Relaxed point defects in TeGeGa2 (I-42d)

Each is one defect in a periodic cell, named by the atoms that it adds and removes. Nearby atoms may have rearranged, and its site needn't be the most stable one. Unless it was free, the lattice is the bulk crystal's, which may come from another functional.

One Te vacancy (Ga24Ge12Te11, charge +2), relaxed in r2SCAN+rVV10:
47
Lattice="2.9673 -8.9019 -5.9385 2.9673 8.9019 -5.9385 8.9019 -2.9673 5.9385" pbc="T T T"
Te 5.926 -2.971 -8.899
Ge 8.908 -0.067 -8.883
Te 5.929 2.96 -8.909
Ga 4.425 -4.703 -7.394
Ga 7.397 -1.237 -7.389
Ga 4.475 1.219 -7.397
Ge 5.959 -5.924 -5.979
Te 2.973 -2.957 -5.945
Te 8.892 -2.978 -5.942
Ge 5.95 0.013 -5.923
Ge 11.854 -0.004 -5.89
Te 2.975 2.951 -5.942
Ge 5.939 5.921 -5.887
Ga 4.726 -1.48 -4.454
Ga 10.594 -1.504 -4.451
Ga 7.172 1.497 -4.45
Ga 7.161 -4.449 -4.44
Ga 4.679 4.426 -4.443
Ga 4.925 -7.242 -4.263
Ga 12.876 -4.638 -4.267
Te 8.908 -5.945 -2.977
Ge 5.929 -2.968 -2.972
Ge 11.869 -2.914 -2.953
Te 2.967 -0.001 -2.97
Te 8.899 0.002 -2.978
Ge 5.938 2.969 -2.979
Ge 11.826 2.951 -3.007
Ga 10.205 -9.914 -1.686
Ga 1.667 -1.96 -1.68
Ga 7.415 -7.666 -1.482
Ga 4.459 -4.192 -1.476
Ga 10.389 -4.211 -1.493
Ga 7.424 -1.746 -1.509
Ga 4.482 1.727 -1.484
Ga 10.414 1.691 -1.485
Ga 7.397 4.207 -1.488
Ge 8.905 2.946 -0.064
Te 5.936 -5.935 -0.006
Ge 8.911 -2.963 -0.04
Te 5.941 -0.015 -0.016
Ga 7.691 -4.438 1.439
Ga 10.165 -7.404 1.462
Ga 4.224 -1.465 1.464
Ga 10.134 -1.516 1.453
Ga 7.661 1.477 1.465
Ge 8.961 0.005 2.928
Te 5.94 -2.975 2.951

One Te vacancy (Ga24Ge12Te11, charge -2), loosely relaxed in r2SCAN+rVV10:
47
Lattice="2.9673 -8.9019 -5.9385 2.9673 8.9019 -5.9385 8.9019 -2.9673 5.9385" pbc="T T T"
Ge 8.848 -0.075 -8.939
Te 5.904 2.929 -8.916
Te 5.923 -2.98 -8.796
Ga 4.463 -4.855 -7.391
Ga 4.414 1.267 -7.379
Ga 7.483 -1.321 -7.338
Ge 5.956 0.014 -5.946
Te 3.03 3.059 -5.911
Ge 5.664 -6.319 -5.816
Te 8.821 -3.103 -5.808
Ga 4.119 -8.057 -4.542
Ga 13.741 -3.886 -4.534
Ga 4.704 -1.491 -4.491
Ga 6.924 -4.689 -4.382
Ga 10.672 -1.512 -4.438
Ga 7.139 1.518 -4.429
Ga 4.766 4.617 -4.378
Te 8.901 -5.986 -2.98
Ge 5.883 -2.98 -2.963
Ge 11.958 -2.991 -3.004
Te 2.967 0.021 -3.018
Te 8.942 0.049 -2.963
Ge 5.955 3.033 -2.904
Ga 7.476 -7.822 -1.544
Ga 10.447 -4.237 -1.525
Ga 4.237 -4.049 -1.508
Ga 7.464 -1.758 -1.531
Ga 4.392 1.758 -1.467
Ga 10.438 1.85 -1.469
Ga 0.939 -1.138 -1.437
Ga 7.518 4.216 -1.416
Ge 9.087 -9.134 -0.09
Te 5.868 -5.935 -0.098
Ge 2.674 -2.68 -0.105
Te 11.872 -6.009 -0.016
Ge 8.961 -2.977 -0.044
Te 6.049 0.065 -0.044
Ge 9.216 3.288 0.1
Ga 7.635 -4.499 1.389
Ga 4.202 -1.45 1.406
Ga 10.182 -1.433 1.426
Ga 10.1 -7.497 1.479
Ga 7.88 1.635 1.474
Ge 8.936 -5.872 2.926
Te 5.923 -2.98 2.881
Ge 8.89 -0.049 2.95
Ga 7.864 -1.75 4.491

One Te vacancy (Ga24Ge12Te11, charge -1, atomic moments summing to 0.5 μB), loosely relaxed in r2SCAN+rVV10:
47
Lattice="2.9673 -8.9019 -5.9385 2.9673 8.9019 -5.9385 8.9019 -2.9673 5.9385" pbc="T T T"
Ge 8.805 -0.036 -8.995
Te 5.926 -2.952 -8.855
Te 5.88 2.923 -8.939
Ga 4.496 -4.811 -7.393
Ga 7.476 -1.302 -7.38
Ga 4.409 1.263 -7.384
Ge 5.955 0.006 -5.965
Te 8.853 2.971 -5.965
Ge 11.815 -0.061 -5.942
Te 3.016 3.027 -5.882
Ge 5.672 -6.296 -5.833
Te 8.808 -3.088 -5.847
Ga 4.085 -8.027 -4.631
Ga 13.731 -3.868 -4.601
Ga 4.713 -1.499 -4.495
Ga 6.95 -4.677 -4.409
Ga 10.598 -1.532 -4.412
Ga 7.119 1.487 -4.416
Ga 4.748 4.533 -4.334
Te 8.892 -5.979 -2.983
Ge 5.898 -2.993 -2.983
Ge 11.97 -2.985 -3.031
Te 2.985 -0.01 -2.996
Te 8.92 0.038 -2.937
Ge 5.956 2.99 -2.876
Ga 7.342 -7.722 -1.552
Ga 10.462 -4.246 -1.556
Ga 10.407 -10.112 -1.522
Ga 4.356 -4.172 -1.517
Ga 7.445 -1.765 -1.522
Ga 1.41 -1.645 -1.475
Ga 4.412 1.733 -1.428
Ga 10.419 1.815 -1.435
Ga 7.505 4.219 -1.417
Ge 8.979 -2.981 -0.072
Te 11.868 -6.003 -0.02
Ge 2.917 -2.897 0.011
Te 6.061 0.052 -0.01
Ge 9.209 3.302 0.085
Ga 7.692 -4.455 1.415
Ga 10.101 -7.458 1.485
Ga 10.156 -1.482 1.452
Ga 4.253 -1.428 1.45
Ga 7.866 1.676 1.468
Ge 8.903 -5.912 2.943
Te 5.952 -2.944 2.924
Ge 8.935 0.017 2.925

One Te vacancy (Ga24Ge12Te11, charge -3, atomic moments summing to 0.6 μB), loosely relaxed in r2SCAN+rVV10:
47
Lattice="2.9673 -8.9019 -5.9385 2.9673 8.9019 -5.9385 8.9019 -2.9673 5.9385" pbc="T T T"
Te 5.915 2.972 -8.92
Te 5.93 -2.983 -8.823
Ga 4.509 -4.829 -7.4
Ga 7.479 -1.279 -7.384
Ga 4.433 1.253 -7.424
Ge 5.953 0.016 -5.953
Te 2.986 -3.023 -5.937
Te 3.014 3.024 -5.93
Ge 5.741 -6.246 -5.825
Te 8.861 -3.055 -5.85
Ga 4.082 -7.958 -4.694
Ga 13.792 -3.99 -4.689
Ga 4.699 -1.462 -4.464
Ga 10.719 -1.531 -4.454
Ga 6.991 -4.629 -4.422
Ga 7.153 1.512 -4.445
Ga 4.755 4.58 -4.394
Ge 12.025 -3.046 -3.07
Ge 5.834 -8.873 -3.046
Te 8.911 -5.969 -2.97
Ge 5.89 -2.979 -2.967
Te 2.916 -0.02 -2.96
Te 8.936 -0.002 -2.989
Ge 5.958 3.008 -2.924
Ga 7.486 -7.841 -1.554
Ga 10.482 -4.21 -1.537
Ga 4.228 -4.033 -1.504
Ga 7.452 -1.771 -1.511
Ga 4.396 1.742 -1.489
Ga 10.379 1.807 -1.474
Ga 7.517 4.193 -1.436
Ga 10.945 -10.643 -1.329
Ga 0.78 -1.17 -1.247
Ge 9.118 -9.103 -0.076
Te 5.876 -5.922 -0.079
Ge 2.658 -2.685 -0.081
Ge 8.97 -2.984 -0.035
Te 6.006 0.023 -0.025
Ge 9.141 3.201 0.117
Ga 7.628 -4.478 1.422
Ga 10.085 -7.448 1.509
Ga 4.154 -1.457 1.459
Ga 10.18 -1.45 1.456
Ga 7.827 1.57 1.482
Te 5.935 -2.947 2.931
Ge 8.898 -5.86 2.978
Ge 8.903 -0.053 2.983

One Ge vacancy (Ga24Ge11Te12, charge -4), loosely relaxed in r2SCAN+rVV10:
47
Lattice="2.9673 -8.9019 -5.9385 2.9673 8.9019 -5.9385 8.9019 -2.9673 5.9385" pbc="T T T"
Te 5.967 -2.986 -8.916
Te 5.908 3.002 -8.886
Ge 8.743 -0.031 -8.776
Ga 4.439 -4.68 -7.44
Ga 7.091 -0.901 -6.973
Ga 4.913 0.783 -6.961
Ge 5.959 -5.895 -5.953
Te 2.992 2.865 -5.965
Ge 5.909 5.931 -5.959
Te 8.995 -2.963 -5.941
Te 3.035 -2.922 -5.911
Te 14.802 -2.943 -5.89
Ge 11.837 0.03 -5.892
Ga 6.747 1.073 -4.978
Ga 5.14 -1.08 -4.907
Ga 7.201 -4.374 -4.475
Ga 4.677 4.378 -4.469
Ga 4.736 -7.343 -4.391
Ga 13.053 -4.506 -4.383
Ga 10.736 -1.516 -4.312
Ge 5.992 2.781 -3.151
Ge 5.916 -2.783 -3.142
Te 8.896 -5.939 -2.952
Te 2.939 -0.016 -2.982
Te 8.907 0.03 -3.01
Ge 11.855 2.968 -2.97
Te 8.866 5.927 -2.971
Ge 12.064 -2.938 -2.799
Ga 4.471 -4.073 -1.617
Ga 7.458 -1.748 -1.552
Ga 4.424 1.765 -1.555
Ga 10.341 -10.112 -1.451
Ga 7.353 -7.663 -1.462
Ga 10.444 -4.198 -1.47
Ga 1.451 -1.69 -1.479
Ga 10.408 1.651 -1.468
Ga 7.366 4.073 -1.548
Te 5.861 -5.893 -0.049
Ge 8.908 -2.967 -0.007
Te 5.888 -0.024 -0.005
Ge 8.913 2.939 -0.021
Ga 7.641 -4.478 1.438
Ga 10.19 -7.38 1.471
Ga 4.069 -1.458 1.545
Ga 10.13 -1.486 1.509
Ga 7.648 1.465 1.473
Ge 8.871 -0.011 2.979

One Ge vacancy (Ga24Ge11Te12, charge +2), relaxed in r2SCAN+rVV10:
47
Lattice="2.9673 -8.9019 -5.9385 2.9673 8.9019 -5.9385 8.9019 -2.9673 5.9385" pbc="T T T"
Te 5.92 -3.003 -8.864
Ge 8.637 -0.013 -8.668
Ga 4.078 1.572 -7.795
Ga 4.446 -4.793 -7.45
Ga 7.022 -1.193 -7.05
Te 3.06 -2.96 -6.025
Ge 5.929 -5.989 -5.934
Te 8.869 -2.974 -5.926
Te 2.953 2.987 -5.884
Ga 5.205 -1.587 -4.92
Ga 7.266 -4.589 -4.451
Ga 13.169 -4.505 -4.498
Ga 10.675 -1.486 -4.532
Ga 4.737 4.509 -4.473
Ga 4.695 -7.439 -4.406
Ga 7.48 1.842 -4.142
Te 3.178 -0.109 -3.162
Ge 11.792 -3.104 -3.054
Ge 6.063 -3.006 -3.053
Te 8.94 -6.064 -2.967
Te 2.971 -5.831 -2.987
Te 8.932 -0.025 -2.969
Ge 5.788 2.993 -2.89
Te 8.849 5.944 -2.935
Ga 1.54 -1.686 -1.56
Ga 10.397 -10.147 -1.476
Ga 7.379 -7.732 -1.456
Ga 10.34 -4.268 -1.474
Ga 4.446 -4.048 -1.522
Ga 4.38 1.596 -1.46
Ga 10.412 1.792 -1.507
Ga 7.414 4.188 -1.472
Ga 7.384 -1.746 -1.446
Te 5.946 -5.854 -0.052
Ge 8.948 -8.871 -0.017
Ge 8.913 -2.965 -0.015
Ge 2.958 -2.891 -0.008
Te 0.023 -0.002 -0.013
Ge 8.882 2.934 0.014
Te 5.86 -0.059 0.078
Ga 10.141 -7.313 1.428
Ga 7.655 -4.377 1.516
Ga 10.197 -1.61 1.534
Ga 7.711 1.369 1.462
Ga 4.011 -1.484 1.669
Ge 8.915 -5.875 2.939
Ge 8.936 -0.106 2.947

One Ge vacancy (Ga24Ge11Te12, charge -2), loosely relaxed in r2SCAN+rVV10:
47
Lattice="2.9673 -8.9019 -5.9385 2.9673 8.9019 -5.9385 8.9019 -2.9673 5.9385" pbc="T T T"
Te 5.92 0.023 -11.8
Te 6.024 -2.943 -8.881
Te 5.935 2.901 -8.824
Ga 4.444 -4.64 -7.483
Ga 7.23 -0.39 -7.107
Ga 4.738 0.356 -7.133
Ge 5.942 -5.842 -5.992
Te 8.896 -2.857 -6.027
Te 3.053 2.766 -5.971
Te 2.989 -2.939 -5.915
Ge 5.92 5.909 -5.932
Ga 4.794 -0.974 -4.712
Ga 7.077 0.994 -4.736
Ga 7.139 -4.283 -4.543
Ga 4.698 4.343 -4.487
Ga 4.764 -7.294 -4.436
Ga 13.094 -4.592 -4.416
Ga 10.729 -1.531 -4.413
Ge 5.853 -2.732 -3.157
Ge 5.992 2.752 -3.14
Te 8.847 -5.863 -3.012
Te 8.962 -0.068 -2.952
Ge 5.946 -8.798 -2.92
Ge 11.913 -3.089 -2.931
Te 2.859 0.027 -2.927
Ge 11.875 2.946 -2.942
Te 8.905 5.919 -2.946
Ga 4.439 -4.091 -1.616
Ga 7.399 4.075 -1.577
Ga 7.459 -7.598 -1.453
Ga 10.361 -4.233 -1.465
Ga 7.383 -1.778 -1.507
Ga 10.445 1.622 -1.461
Ga 4.432 1.765 -1.526
Ga 10.391 -10.107 -1.443
Ga 1.436 -1.729 -1.423
Ge 8.929 -8.864 0.045
Te 5.906 -5.888 -0.03
Ge 8.881 -2.971 0.006
Te 5.861 -0.021 0.019
Ge 8.911 2.891 -0.03
Ga 10.203 -7.428 1.547
Ga 7.679 -4.485 1.48
Ga 10.089 -1.441 1.48
Ga 7.605 1.491 1.481
Ga 4.106 -1.516 1.566
Ge 8.858 0.036 2.963

One Ge vacancy (Ga24Ge11Te12, charge -3, atomic moments summing to 0.6 μB), loosely relaxed in r2SCAN+rVV10:
47
Lattice="2.9673 -8.9019 -5.9385 2.9673 8.9019 -5.9385 8.9019 -2.9673 5.9385" pbc="T T T"
Te 5.993 -2.95 -8.882
Te 5.918 2.949 -8.855
Ge 8.822 0.032 -8.819
Ga 4.442 -4.659 -7.453
Ga 7.158 -0.735 -7.075
Ga 4.838 0.644 -7.041
Ge 5.947 -5.879 -5.967
Te 8.933 -2.915 -5.982
Te 3.021 2.834 -5.962
Te 3.021 -2.926 -5.909
Te 14.808 -2.948 -5.885
Ge 11.864 0.033 -5.899
Ge 5.921 5.924 -5.945
Ga 6.864 0.996 -4.883
Ga 4.978 -1.019 -4.79
Ga 7.172 -4.348 -4.499
Ga 4.687 4.377 -4.471
Ga 4.736 -7.33 -4.417
Ga 13.066 -4.526 -4.392
Ga 10.717 -1.513 -4.362
Ge 5.89 -2.779 -3.135
Ge 5.981 2.772 -3.143
Te 8.88 -5.907 -2.977
Te 2.917 -0.001 -2.957
Te 8.915 0.005 -2.99
Ge 11.866 2.963 -2.964
Te 8.881 5.925 -2.962
Ge 11.996 -2.981 -2.853
Ga 4.464 -4.102 -1.602
Ga 7.373 4.077 -1.564
Ga 10.367 -10.109 -1.453
Ga 7.396 -7.629 -1.457
Ga 10.418 -4.219 -1.471
Ga 7.435 -1.763 -1.536
Ga 1.449 -1.711 -1.456
Ga 10.423 1.652 -1.468
Ga 4.431 1.76 -1.534
Te 5.873 -5.904 -0.031
Ge 8.903 -2.975 -0.006
Te 5.888 -0.025 0.003
Ge 8.912 2.93 -0.018
Ga 7.65 -4.482 1.45
Ga 10.199 -7.402 1.503
Ga 4.097 -1.477 1.547
Ga 10.122 -1.476 1.494
Ga 7.636 1.474 1.475
Ge 8.879 0.007 2.969

One Ge vacancy (Ga24Ge11Te12, charge +1, atomic moments summing to 0.6 μB), loosely relaxed in r2SCAN+rVV10:
47
Lattice="2.9673 -8.9019 -5.9385 2.9673 8.9019 -5.9385 8.9019 -2.9673 5.9385" pbc="T T T"
Te 5.934 -3.052 -8.916
Ge 8.709 -0.012 -8.713
Ga 4.106 1.565 -7.787
Ga 4.417 -4.728 -7.389
Ga 7.155 -1.295 -7.195
Te 2.971 -8.881 -5.935
Ge 5.918 -5.942 -5.892
Te 8.95 -3.007 -5.937
Te 3.182 -2.827 -5.932
Te 8.722 2.934 -5.914
Ga 5.635 -1.222 -4.9
Ga 13.164 -4.508 -4.501
Ga 10.684 -1.442 -4.48
Ga 4.758 4.45 -4.502
Ga 4.697 -7.423 -4.39
Ga 7.273 -4.53 -4.436
Ga 6.856 1.202 -4.382
Ge 6.094 -2.903 -3.064
Te 3.129 -0.075 -3.075
Te 2.974 -5.814 -2.987
Ge 11.806 -3.106 -3.034
Te 8.914 -0.005 -2.978
Te 8.931 -6.021 -2.927
Ge 5.835 2.944 -2.919
Te 8.857 5.936 -2.949
Ga 10.364 -10.126 -1.476
Ga 4.499 -4.042 -1.528
Ga 1.501 -1.671 -1.548
Ga 4.362 1.676 -1.456
Ga 10.41 1.763 -1.531
Ga 7.444 4.134 -1.523
Ga 7.327 -7.66 -1.406
Ga 10.38 -4.263 -1.414
Ga 7.472 -1.739 -1.437
Ge 8.934 -8.827 -0.011
Ge 8.894 -3.012 0.043
Ge 2.948 -2.904 -0.032
Te 11.822 -0.021 0.046
Ge 8.901 2.919 0.005
Te 5.875 -0.031 0.058
Ga 10.19 -7.261 1.397
Ga 7.574 -4.477 1.472
Ga 7.684 1.402 1.481
Ga 10.149 -1.622 1.604
Ga 4.052 -1.483 1.609
Ge 8.907 -5.884 2.931
Ge 8.918 -0.053 2.983

One Ge vacancy (Ga24Ge11Te12, charge -1, atomic moments summing to 0.6 μB), loosely relaxed in r2SCAN+rVV10:
47
Lattice="2.9673 -8.9019 -5.9385 2.9673 8.9019 -5.9385 8.9019 -2.9673 5.9385" pbc="T T T"
Te 5.924 0.028 -11.814
Te 6.044 -2.913 -8.829
Te 5.922 2.894 -8.805
Ga 4.455 -4.653 -7.492
Ga 7.346 -0.569 -7.037
Ga 4.59 0.402 -6.906
Ge 5.938 -5.865 -5.994
Te 8.94 -2.862 -5.994
Te 3.047 2.781 -5.947
Ge 5.915 5.921 -5.947
Ga 7.136 1.096 -4.786
Ga 4.69 -1.096 -4.706
Ga 7.155 -4.306 -4.571
Ga 4.698 4.373 -4.484
Ga 4.731 -7.295 -4.43
Ga 13.13 -4.562 -4.405
Ga 10.757 -1.503 -4.383
Ge 5.889 -2.747 -3.17
Ge 5.976 2.766 -3.138
Te 8.856 -5.86 -3.039
Te 8.955 -0.048 -2.965
Ge 11.875 2.957 -2.962
Te 8.905 5.928 -2.97
Ge 5.93 -8.799 -2.928
Ge 11.954 -3.073 -2.897
Te 2.855 0.025 -2.942
Ga 4.406 -4.08 -1.652
Ga 7.444 4.07 -1.602
Ga 10.385 -10.113 -1.452
Ga 7.463 -7.593 -1.475
Ga 10.357 -4.239 -1.472
Ga 7.383 -1.748 -1.514
Ga 10.446 1.643 -1.481
Ga 4.431 1.747 -1.53
Ga 1.425 -1.723 -1.432
Te 5.908 -5.861 -0.079
Ge 8.927 -8.861 0.031
Te 11.861 -5.951 0
Ge 8.871 -2.972 -0.014
Te 5.861 -0.015 0.008
Ge 8.934 2.906 -0.012
Ga 7.661 -4.482 1.468
Ga 10.073 -1.45 1.473
Ga 7.61 1.488 1.467
Ga 10.195 -7.449 1.556
Ga 4.104 -1.511 1.553
Ge 8.856 0.035 2.956

One Ga vacancy (Ga23Ge12Te12, charge -3), loosely relaxed in r2SCAN+rVV10:
47
Lattice="2.9673 -8.9019 -5.9385 2.9673 8.9019 -5.9385 8.9019 -2.9673 5.9385" pbc="T T T"
Te 5.943 -2.938 -8.873
Ga 7.565 -1.06 -7.575
Ga 4.495 1.3 -7.469
Ga 4.632 -4.891 -7.307
Te 8.87 -2.982 -5.958
Ge 5.967 0.001 -6.005
Te 2.997 -3.031 -5.943
Te 3.078 -8.841 -5.833
Ge 5.743 -6.354 -5.619
Ga 7.082 -4.586 -4.53
Ga 13.163 -4.417 -4.507
Ga 4.731 -1.491 -4.495
Ga 10.649 -1.523 -4.485
Ga 7.116 1.503 -4.469
Ga 4.706 4.509 -4.431
Ge 5.738 -8.51 -3.318
Te 2.961 -5.91 -3.024
Te 8.932 -5.944 -2.957
Ge 5.943 -3.009 -3.013
Ge 11.907 -2.971 -2.977
Te 2.989 -0.006 -2.98
Te 8.898 -0.001 -2.993
Ge 5.911 2.983 -2.951
Ga 7.36 -7.83 -1.593
Ga 4.381 -4.19 -1.523
Ga 10.444 -4.232 -1.485
Ga 7.43 -1.776 -1.517
Ga 10.379 1.748 -1.48
Ga 7.422 4.207 -1.477
Ga 10.454 -10.196 -1.414
Ga 1.423 -1.694 -1.445
Ga 4.396 1.837 -1.386
Ge 8.907 -8.905 -0.021
Te 5.918 -5.942 -0.029
Ge 8.929 -2.992 -0.025
Ge 2.97 -2.92 -0.004
Te 5.98 -0.016 -0.023
Te 11.863 0.005 0.009
Ge 8.907 2.972 0.016
Ga 10.103 -7.427 1.534
Ga 7.63 -4.441 1.467
Ga 10.118 -1.507 1.503
Ga 4.103 -1.356 1.524
Ga 7.706 1.466 1.516
Ge 8.876 -5.897 2.966
Te 5.917 -2.931 2.965
Ge 8.949 -0.005 3.022

One Ga vacancy (Ga23Ge12Te12, charge -2, atomic moments summing to 0.6 μB), loosely relaxed in r2SCAN+rVV10:
47
Lattice="2.9673 -8.9019 -5.9385 2.9673 8.9019 -5.9385 8.9019 -2.9673 5.9385" pbc="T T T"
Te 5.907 -2.97 -8.849
Ga 7.448 -1.026 -7.635
Ga 4.449 1.34 -7.467
Ga 4.554 -4.959 -7.205
Te 8.84 -2.919 -6.003
Ge 5.923 0.038 -6.015
Te 3.049 -8.843 -5.864
Te 3.006 -3.038 -5.912
Ge 5.827 -6.386 -5.554
Ga 7.105 -4.559 -4.511
Ga 13.154 -4.413 -4.505
Ga 4.753 -1.49 -4.487
Ga 10.631 -1.516 -4.493
Ga 7.114 1.503 -4.47
Ga 4.698 4.514 -4.419
Ge 5.892 -8.569 -3.298
Te 2.991 -5.966 -3.045
Te 8.952 -5.913 -2.95
Ge 5.95 -3.007 -2.997
Ge 11.902 -2.959 -2.985
Te 3.005 -0.016 -2.961
Te 8.898 0.005 -2.999
Ge 5.901 2.978 -2.949
Ga 7.4 -7.72 -1.563
Ga 4.361 -4.2 -1.55
Ga 10.465 -4.224 -1.475
Ga 7.468 -1.795 -1.522
Ga 1.4 -1.697 -1.463
Ga 10.362 1.771 -1.482
Ga 7.39 4.221 -1.471
Ga 10.414 -10.21 -1.435
Ga 4.423 1.8 -1.373
Ge 8.896 -8.909 -0.024
Te 5.909 -5.924 -0.044
Ge 8.951 -3 -0.01
Ge 2.94 -2.932 -0.03
Te 6.033 -0.024 -0.031
Te 11.838 0.031 0.029
Ge 8.889 2.993 0.014
Ga 4.165 -1.386 1.408
Ga 10.116 -7.458 1.534
Ga 7.636 -4.443 1.465
Ga 10.135 -1.514 1.521
Ga 7.738 1.482 1.539
Ge 8.875 -5.918 2.949
Te 5.885 -2.931 2.933
Ge 8.942 -0.033 3.038

One interstitial Te atom (Ga24Ge12Te13, charge -2), loosely relaxed in r2SCAN+rVV10:
49
Lattice="2.9673 -8.9019 -5.9385 2.9673 8.9019 -5.9385 8.9019 -2.9673 5.9385" pbc="T T T"
Te 5.936 -2.934 -8.965
Ga 4.073 -4.449 -7.665
Ga 7.495 -1.101 -7.552
Ga 4.473 1.208 -7.435
Ge 5.507 -5.816 -6.4
Te 8.9 -2.896 -6.075
Ge 5.953 -0.035 -5.959
Te 2.991 3.013 -5.963
Ge 11.89 -0.146 -5.87
Te 8.815 2.889 -5.787
Te 3.074 -2.95 -5.722
Ga 6.816 -4.3 -5.009
Te 8.198 -6.515 -4.688
Ga 4.777 -7.297 -4.589
Ga 13.097 -4.488 -4.515
Ga 4.759 4.469 -4.509
Ga 10.626 -1.581 -4.392
Ga 7.048 1.461 -4.398
Ga 4.831 -1.428 -4.29
Ge 6.077 -8.766 -3.103
Ge 6.095 -3.091 -3.04
Ge 11.911 -3.046 -2.955
Te 8.93 -0.02 -2.998
Ge 5.867 2.973 -2.95
Te 3.022 -5.958 -2.943
Te 3.012 0.101 -2.931
Te 8.601 -5.439 -1.842
Ga 7.738 -2.076 -1.594
Ga 1.56 -1.747 -1.561
Ga 10.437 1.769 -1.579
Ga 10.346 -10.196 -1.511
Ga 4.556 -4.224 -1.482
Ga 7.425 4.191 -1.543
Ga 7.461 -7.728 -1.331
Ga 4.464 1.886 -1.318
Ga 10.713 -4.108 -1.143
Te 6.067 -0.412 -0.388
Ge 8.935 2.947 -0.098
Ge 3.04 -2.947 -0.044
Ge 9.179 -2.818 0.174
Ga 7.57 1.294 1.052
Ga 7.819 -4.49 1.332
Ga 4.321 -1.454 1.395
Ga 10.156 -7.498 1.474
Ga 10.184 -1.228 1.669
Ge 8.979 -5.95 2.893
Te 5.973 -3.009 2.898
Ge 8.6 0.139 2.871
Te 8.919 -3.006 5.886

One interstitial Te atom (Ga24Ge12Te13, charge -1, atomic moments summing to 0.5 μB), loosely relaxed in r2SCAN+rVV10:
49
Lattice="2.9673 -8.9019 -5.9385 2.9673 8.9019 -5.9385 8.9019 -2.9673 5.9385" pbc="T T T"
Te 5.951 -2.938 -8.971
Ga 4.169 -4.556 -7.708
Ga 7.481 -1.11 -7.534
Ga 4.484 1.222 -7.43
Ge 5.586 -5.845 -6.319
Te 8.921 -2.891 -6.071
Ge 5.954 -0.023 -5.954
Te 2.981 2.983 -5.956
Ge 11.907 -0.109 -5.871
Te 3.091 -3.005 -5.804
Te 8.814 2.91 -5.776
Ga 6.869 -4.274 -4.987
Te 8.248 -6.505 -4.566
Ga 4.759 -7.312 -4.549
Ga 13.111 -4.477 -4.51
Ga 4.749 4.455 -4.499
Ga 10.642 -1.552 -4.405
Ga 7.067 1.448 -4.383
Ga 4.794 -1.441 -4.34
Ge 6.059 -8.769 -3.065
Ge 6.056 -3.064 -3.051
Ge 11.931 -3.012 -2.972
Te 8.942 -0.017 -2.99
Te 2.98 0.073 -2.981
Te 3.015 -5.937 -2.943
Ge 5.881 2.969 -2.943
Te 8.58 -5.405 -1.938
Ga 7.68 -2.015 -1.615
Ga 10.466 1.762 -1.566
Ga 10.359 -10.165 -1.508
Ga 4.549 -4.214 -1.482
Ga 1.552 -1.738 -1.535
Ga 7.433 4.189 -1.538
Ga 4.451 1.808 -1.381
Ga 7.433 -7.71 -1.297
Ga 10.726 -4.129 -1.208
Te 6.018 -0.339 -0.363
Ge 8.968 2.966 -0.11
Ge 3.03 -2.957 -0.036
Te 0.023 -0.013 -0.044
Ge 9.095 -2.918 0.11
Ga 7.62 1.332 1.064
Ga 7.738 -4.46 1.441
Ga 4.277 -1.446 1.411
Ga 10.171 -7.469 1.476
Ga 10.134 -1.327 1.597
Ge 8.63 0.098 2.838
Ge 8.986 -5.934 2.907
Te 5.951 -2.977 2.919

One interstitial Ge atom (Ga24Ge13Te12, charge +2), relaxed in r2SCAN+rVV10:
49
Lattice="2.9673 -8.9019 -5.9385 2.9673 8.9019 -5.9385 8.9019 -2.9673 5.9385" pbc="T T T"
Te 5.96 -2.899 -8.829
Ga 4.431 -4.673 -7.393
Ga 7.48 -1.136 -7.4
Ga 4.482 1.253 -7.446
Ge 5.935 0.033 -5.953
Ge 5.953 -5.864 -5.94
Te 8.897 -2.937 -5.94
Te 2.975 2.996 -5.941
Ge 2.962 6.012 -5.891
Ga 4.74 -1.469 -4.482
Ga 10.616 -1.43 -4.485
Ga 7.159 1.534 -4.496
Ga 4.735 -7.333 -4.437
Ga 7.154 -4.405 -4.427
Ga 12.986 -4.328 -4.354
Ga 4.842 4.479 -4.371
Te 3.06 0.143 -3.068
Ge 5.952 -8.809 -2.963
Te 2.946 -5.897 -2.98
Te 8.914 -5.876 -2.98
Ge 5.907 -2.939 -2.958
Te 8.812 -0.028 -3.029
Ge 11.765 -2.848 -2.905
Ge 6.052 2.985 -2.915
Ga 1.617 -1.549 -1.663
Ga 10.258 1.687 -1.647
Ga 10.342 -10.015 -1.501
Ga 7.428 -7.584 -1.486
Ga 4.414 -4.181 -1.504
Ga 10.355 -4.181 -1.452
Ga 4.487 1.826 -1.457
Ga 7.487 4.313 -1.488
Ga 7.369 -1.734 -1.448
Te 11.867 -11.766 -0.01
Ge 8.875 -8.822 0.006
Te 5.926 -5.866 -0.002
Te 11.857 -5.89 0.01
Ge 2.974 -2.85 -0.035
Ge 8.903 -2.92 0.002
Te 5.939 0.059 0.002
Ge 8.917 2.993 0
Ga 10.128 -7.38 1.493
Ga 7.638 -4.368 1.493
Ga 4.185 -1.373 1.492
Ga 10.098 -1.424 1.479
Ga 7.672 1.517 1.514
Ge 8.893 -5.864 2.95
Te 5.927 -2.865 2.957
Ge 8.917 0.052 2.977
